Relaxed structures: Ti2AlC on InAs(001)

The contact is strained to fit the semiconductor's face, in one or more orientations, and the learned potential PET-MAD chose the terminations. DFT then relaxed each cell, with the semiconductor's middle held.

A periodic cell with two interfaces (Al24As47C36In40Ti74), relaxed in r2SCAN:
221
Lattice="4.319 4.319 0 -12.9569 8.6379 0 5.1636 -3.4959 44.8077" pbc="T T T"
In -2.159 2.159 0.763
In 2.159 2.159 0.763
In -6.478 6.478 0.763
In -2.159 6.478 0.763
In -6.478 10.797 0.763
As -6.478 4.319 2.291
As -2.16 4.319 2.291
As 2.159 4.319 2.291
As -10.797 8.638 2.291
As -6.478 8.638 2.291
In 0 0 3.817
In -4.319 4.319 3.817
In 0 4.319 3.817
In -8.638 8.638 3.817
In -4.319 8.638 3.817
As 0 2.159 5.344
As -8.638 6.478 5.344
As -4.319 6.478 5.344
As 0 6.478 5.344
As -8.638 10.797 5.344
In -6.484 6.485 6.841
In -6.493 10.798 6.839
In 2.148 2.262 6.919
In -2.131 6.492 6.855
In -2.11 2.076 7.021
As 1.461 4.284 8.423
As -11.159 8.624 8.361
As -6.254 8.62 8.36
As -2.414 8.646 8.373
As -1.899 4.44 8.466
In -8.733 8.496 9.197
In -4.336 4.623 9.368
In 2.2 3.956 10.918
Ti -11.351 7.94 10.897
Ti -6.286 8.929 10.919
In -1.172 4.795 11.034
In -2.905 8.493 10.972
As -9.158 6.63 11.293
As -4.942 6.599 11.279
As -8.487 10.226 11.337
As 0.124 1.455 11.376
As -3.713 3.053 11.435
Ti -5.304 4.712 13.311
Ti -8.898 8.356 13.339
Ti -1.682 1.146 13.396
Ti 3.356 2.599 13.42
Ti 0.449 3.269 13.383
Ti -0.279 6.129 13.426
Ti -3.174 6.852 13.357
Ti -6.044 7.608 13.418
Ti -3.909 9.768 13.411
Ti -6.729 10.503 13.354
Ti 1.183 0.419 13.481
Ti -2.43 3.976 13.46
C -3.65 5.191 14.519
C -6.515 5.907 14.509
C -1.477 7.357 14.507
C -4.356 8.072 14.53
C 2.872 0.913 14.557
C -0.032 1.62 14.625
C -2.922 2.317 14.589
C 5.013 3.056 14.595
C 2.129 3.784 14.558
C -0.747 4.463 14.596
C -9.388 6.662 14.569
C -7.234 8.822 14.563
Ti 1.659 2.112 15.738
Ti -4.144 3.529 15.714
Ti 3.794 4.255 15.749
Ti 0.924 4.962 15.734
Ti -1.971 5.692 15.708
Ti -4.848 6.395 15.699
Ti -7.71 7.13 15.711
Ti -10.573 7.859 15.727
Ti -2.678 8.562 15.688
Ti -5.558 9.291 15.72
Ti -8.423 10.012 15.723
Ti -1.241 2.812 15.752
Al 1.142 0.445 18.024
Al -1.757 1.151 18.032
Al 3.297 2.597 18.027
Al 0.419 3.321 18.03
Al -2.482 4.04 18.015
Al -5.351 4.751 17.999
Al -8.213 5.473 18.004
Al -0.313 6.191 18.012
Al -3.186 6.917 17.997
Al -6.058 7.624 18.004
Al -8.931 8.348 18.012
Al -6.772 10.514 18.014
Ti 2.36 -0.783 20.309
Ti 4.519 1.377 20.31
Ti 1.637 2.098 20.319
Ti -1.241 2.814 20.319
Ti -4.119 3.529 20.31
Ti 3.798 4.257 20.317
Ti 0.919 4.972 20.319
Ti -1.958 5.69 20.311
Ti -4.835 6.406 20.3
Ti -7.716 7.131 20.303
Ti -2.675 8.567 20.302
Ti -5.556 9.291 20.302
C 2.844 0.893 21.472
C -0.038 1.613 21.481
C -2.915 2.329 21.48
C 5.004 3.052 21.472
C 2.123 3.773 21.484
C -0.756 4.488 21.479
C -3.632 5.204 21.469
C -6.509 5.923 21.461
C -9.391 6.648 21.464
C -1.472 7.364 21.47
C -4.35 8.083 21.459
C -7.231 8.808 21.464
Ti 4.05 -0.313 22.626
Ti 1.168 0.409 22.638
Ti -1.711 1.128 22.647
Ti 6.209 1.847 22.628
Ti 3.328 2.568 22.638
Ti 0.448 3.287 22.646
Ti -2.43 4.004 22.641
Ti -5.306 4.719 22.631
Ti -8.184 5.44 22.622
Ti -0.27 6.163 22.642
Ti -3.148 6.881 22.629
Ti -6.025 7.6 22.62
Al 2.382 -0.791 24.912
Al 4.534 1.367 24.911
Al 1.659 2.08 24.946
Al -4.065 3.483 24.943
Al 3.828 4.231 24.943
Al -1.913 5.646 24.942
Al -4.792 6.365 24.911
Al -7.687 7.104 24.894
Al -2.63 8.529 24.908
Al -5.526 9.262 24.893
Al -1.199 2.782 24.968
Al 0.96 4.931 24.964
Ti -8.174 5.434 27.135
Ti 4.045 -0.282 27.167
Ti 1.161 0.429 27.229
Ti 6.194 1.865 27.163
Ti 3.308 2.58 27.237
Ti -5.29 4.705 27.192
Ti -3.147 6.87 27.196
Ti -6.019 7.6 27.152
Ti -1.709 1.124 27.286
Ti 0.442 3.295 27.298
Ti -2.413 4.003 27.27
Ti -0.263 6.134 27.258
C -6.514 5.923 28.312
C -9.39 6.667 28.273
C -4.356 8.078 28.337
C -7.227 8.816 28.295
C 2.865 0.888 28.401
C -2.921 2.346 28.427
C 4.991 3.061 28.351
C -3.643 5.223 28.421
C -1.47 7.344 28.377
C -0.027 1.613 28.472
C 2.123 3.76 28.471
C -0.76 4.485 28.507
Ti -7.732 7.109 29.425
Ti -5.515 9.339 29.426
Ti 2.386 -0.805 29.488
Ti -4.146 3.555 29.538
Ti -4.895 6.43 29.538
Ti -2.683 8.572 29.492
Ti 4.586 1.347 29.555
Ti 1.658 2.076 29.587
Ti -1.24 2.802 29.648
Ti 3.829 4.233 29.572
Ti 0.93 4.978 29.64
Ti -2.002 5.742 29.571
As -6.566 8.327 31.418
As 3.942 -0.273 31.476
As -7.872 5.32 31.536
As -3.152 2.467 31.622
As 5 3.193 31.593
As 0.619 3.258 31.625
As -3.24 6.906 31.609
In 2.823 2.975 33.142
In -1.042 7.176 33.115
In -1.27 2.907 33.424
In -5.325 7.182 33.412
In 2.649 -1.389 33.47
As -5.59 4.986 34.786
As -1.295 5.135 34.832
As 7.336 0.756 34.912
As 2.916 0.873 34.854
As 3.01 5.035 34.861
In 0.82 0.828 36.444
In 5.116 0.807 36.385
In -3.454 5.123 36.38
In 0.849 5.129 36.388
In -7.752 5.156 36.396
As 5.169 -1.336 37.927
As -3.47 2.973 37.921
As 0.834 2.993 37.945
As 5.162 2.964 37.928
As -3.473 7.293 37.906
In 3.004 -1.336 39.463
In -1.315 2.983 39.463
In 3.004 2.983 39.463
In -5.634 7.302 39.463
In -1.315 7.302 39.463
As 3.004 0.823 40.99
As 7.323 0.823 40.99
As -5.634 5.142 40.99
As -1.315 5.142 40.99
As 3.004 5.142 40.99
In 0.845 0.823 42.517
In 5.164 0.823 42.517
In -3.474 5.142 42.517
In 0.845 5.142 42.517
In -3.474 9.461 42.517
As 5.164 -1.336 44.044
As -3.474 2.983 44.044
As 0.845 2.983 44.044
As 5.164 2.983 44.044
As -3.474 7.302 44.044

A periodic cell with two interfaces (Al28As49C42In43Ti86), relaxed in r2SCAN:
248
Lattice="4.319 4.319 0 -12.9569 12.9569 0 0.6442 0.8089 41.3484" pbc="T T T"
In -2.16 6.478 0.764
In 2.159 6.478 0.764
In -6.478 10.797 0.764
In -2.159 10.797 0.764
In -10.797 15.116 0.764
In -6.478 15.116 0.764
As -2.159 4.319 2.291
As 2.16 4.319 2.291
As -6.478 8.638 2.291
As -2.16 8.638 2.291
As -10.797 12.957 2.291
As -6.478 12.957 2.291
In 0 4.319 3.817
In -4.319 8.638 3.817
In 0 8.638 3.817
In -8.638 12.957 3.817
In -4.319 12.957 3.817
In -8.638 17.276 3.817
As 0 2.159 5.344
As -4.319 6.478 5.344
As 0 6.478 5.344
As -8.638 10.797 5.344
As -4.319 10.797 5.344
As -8.638 15.116 5.344
In -2.156 10.872 6.843
In 2.165 6.406 6.858
In -6.499 10.893 6.85
In -10.777 14.943 6.87
In -6.488 15.227 6.892
In -2.158 6.454 6.973
As 2.465 4.246 8.343
As -6.784 8.701 8.354
As -1.952 8.784 8.422
As -6.316 13.006 8.379
As -2.31 4.17 8.465
As -11.179 12.951 8.51
In -4.402 8.92 9.32
In 0.125 4.045 9.425
In -8.781 12.946 9.404
In 3.18 4.407 10.921
Ti -6.062 13.367 10.9
In -7.213 8.56 10.995
In -1.554 9.302 11.017
In -2.877 3.764 11.059
As -4.885 10.899 11.246
As 0.728 2.174 11.32
As -0.442 5.715 11.434
As -3.942 7.293 11.376
As -8.994 11.071 11.368
As -8.203 14.735 11.393
Ti 0.957 3.972 13.333
Ti -5.211 8.87 13.293
Ti -3.065 11.008 13.327
Ti -8.569 12.855 13.335
Ti -11.364 13.814 13.335
Ti -1.168 1.814 13.351
Ti -4.565 5.784 13.373
Ti 0.381 7.025 13.442
Ti -2.421 7.904 13.377
Ti -8.027 9.782 13.429
Ti -5.856 11.935 13.414
Ti -6.427 14.98 13.354
Ti -9.22 15.936 13.374
Ti -1.764 4.855 13.457
C 0.479 2.187 14.52
C 2.625 4.362 14.493
C -2.919 6.194 14.525
C -5.705 7.114 14.466
C -0.764 8.349 14.532
C -3.555 9.269 14.457
C -6.336 10.18 14.509
C -4.177 12.336 14.508
C -9.719 14.205 14.488
C -7.562 16.375 14.464
C -2.286 3.116 14.564
C -0.134 5.277 14.604
C -9.114 11.111 14.573
C -6.96 13.282 14.559
Ti 4.282 4.759 15.645
Ti -4.068 7.546 15.65
Ti -6.825 8.434 15.649
Ti -1.901 9.7 15.643
Ti 2.124 2.611 15.655
Ti -0.63 3.513 15.699
Ti -3.432 4.456 15.698
Ti 1.534 5.685 15.69
Ti -1.271 6.622 15.706
Ti -4.672 10.592 15.657
Ti -7.462 11.53 15.697
Ti -10.235 12.469 15.651
Ti -5.303 13.678 15.705
Ti -8.077 14.63 15.666
Al -4.517 5.846 17.946
Al -2.362 8.012 17.946
Al -5.134 8.909 17.941
Al -2.974 11.07 17.941
Al -8.531 12.931 17.948
Al -11.295 13.86 17.943
Al -6.365 15.094 17.948
Al -9.134 16.023 17.947
Al -1.102 1.814 17.961
Al 1.056 3.976 17.96
Al -1.728 4.907 17.968
Al 0.432 7.072 17.965
Al -7.906 9.821 17.955
Al -5.747 11.975 17.956
Ti 2.12 2.602 20.241
Ti -0.655 3.528 20.24
Ti -3.432 4.456 20.237
Ti 4.28 4.763 20.241
Ti 1.505 5.688 20.239
Ti -1.272 6.616 20.238
Ti -4.05 7.54 20.233
Ti -6.829 8.461 20.233
Ti -1.889 9.699 20.235
Ti -4.67 10.62 20.231
Ti -7.449 11.545 20.231
Ti -10.225 12.473 20.234
Ti -5.29 13.703 20.23
Ti -8.065 14.634 20.234
C 0.467 2.186 21.393
C -2.31 3.114 21.39
C 2.626 4.346 21.391
C -0.15 5.273 21.39
C -2.927 6.199 21.387
C -5.704 7.123 21.384
C -0.767 8.359 21.388
C -3.545 9.282 21.384
C -6.324 10.206 21.382
C -9.103 11.129 21.382
C -4.165 12.364 21.383
C -6.943 13.289 21.383
C -9.717 14.216 21.389
C -7.557 16.375 21.389
Ti 0.973 3.931 22.542
Ti -1.804 4.857 22.541
Ti -4.581 5.783 22.538
Ti 3.131 6.091 22.544
Ti 0.355 7.017 22.54
Ti -2.422 7.942 22.537
Ti -5.2 8.867 22.535
Ti -7.979 9.79 22.534
Ti -3.04 11.025 22.534
Ti -5.819 11.949 22.535
Ti -8.597 12.871 22.535
Ti -11.368 13.799 22.544
Ti -6.436 15.031 22.536
Ti -9.211 15.96 22.543
Al 2.042 2.543 24.828
Al -0.733 3.49 24.828
Al -3.498 4.395 24.825
Al 4.203 4.709 24.824
Al 1.434 5.637 24.827
Al -1.346 6.558 24.831
Al -4.117 7.491 24.817
Al -6.9 8.418 24.814
Al -1.959 9.641 24.818
Al -4.742 10.583 24.811
Al -7.52 11.497 24.818
Al -10.303 12.402 24.828
Al -5.362 13.661 24.816
Al -8.141 14.566 24.825
Ti 0.968 3.929 27.103
Ti -1.81 4.858 27.117
Ti -4.561 5.788 27.089
Ti 3.146 6.107 27.093
Ti 0.359 7.024 27.111
Ti -2.4 7.955 27.103
Ti -5.19 8.888 27.077
Ti -7.985 9.786 27.091
Ti -3.03 11.024 27.082
Ti -5.819 11.962 27.078
Ti -8.605 12.868 27.116
Ti -11.369 13.8 27.103
Ti -6.446 15.013 27.108
Ti -9.206 15.966 27.1
C 2.645 4.371 28.22
C -5.688 7.145 28.197
C -0.76 8.389 28.224
C -6.313 10.213 28.248
C -4.165 12.36 28.225
C -9.728 14.224 28.235
C 0.479 2.178 28.3
C -0.16 5.259 28.258
C -2.924 6.202 28.277
C 2.008 7.433 28.309
C -3.528 9.291 28.261
C -9.116 11.1 28.251
C -6.947 13.281 28.278
C -7.556 16.35 28.275
Ti -4.051 7.566 29.347
Ti 2.146 2.644 29.399
Ti -0.659 3.519 29.415
Ti 4.294 4.781 29.378
Ti 1.502 5.66 29.361
Ti -1.266 6.602 29.405
Ti -6.842 8.446 29.373
Ti 0.87 8.791 29.435
Ti -1.873 9.759 29.431
Ti -4.64 10.654 29.378
Ti -7.434 11.516 29.359
Ti -10.229 12.417 29.409
Ti -5.296 13.666 29.444
Ti -8.08 14.599 29.441
As -0.842 8.188 31.339
As -5.904 11.75 31.349
As -1.568 4.883 31.386
As 2.832 5.047 31.435
As -5.534 7.38 31.36
As -10.149 14.133 31.371
As -6.404 15.147 31.355
In -8.121 10.142 32.113
Ti -3.563 11.697 32.067
In -3.403 8.952 32.232
In 0.614 5.097 32.913
In 0.689 0.876 32.972
In -8.056 13.899 33.032
In -3.583 5.05 33.118
As -3.633 7.318 34.415
As -8.017 11.644 34.383
As 0.641 3 34.488
As 0.669 7.175 34.537
As -3.669 11.631 34.47
As -8.013 16.044 34.542
In -1.515 2.968 36.004
In 2.804 2.968 36.004
In -5.834 7.287 36.004
In -1.515 7.287 36.004
In -10.153 11.606 36.004
In -5.834 11.606 36.004
As -1.515 5.128 37.531
As 2.804 5.128 37.531
As -5.834 9.447 37.531
As -1.515 9.447 37.531
As -10.153 13.766 37.531
As -5.834 13.766 37.531
In 0.644 0.809 39.058
In -3.675 5.128 39.058
In 0.644 5.128 39.058
In -7.994 9.447 39.058
In -3.675 9.447 39.058
In -7.994 13.766 39.058
As 0.644 2.968 40.585
As -3.675 7.287 40.585
As 0.644 7.287 40.585
As -7.994 11.606 40.585
As -3.675 11.606 40.585
As -7.994 15.925 40.585
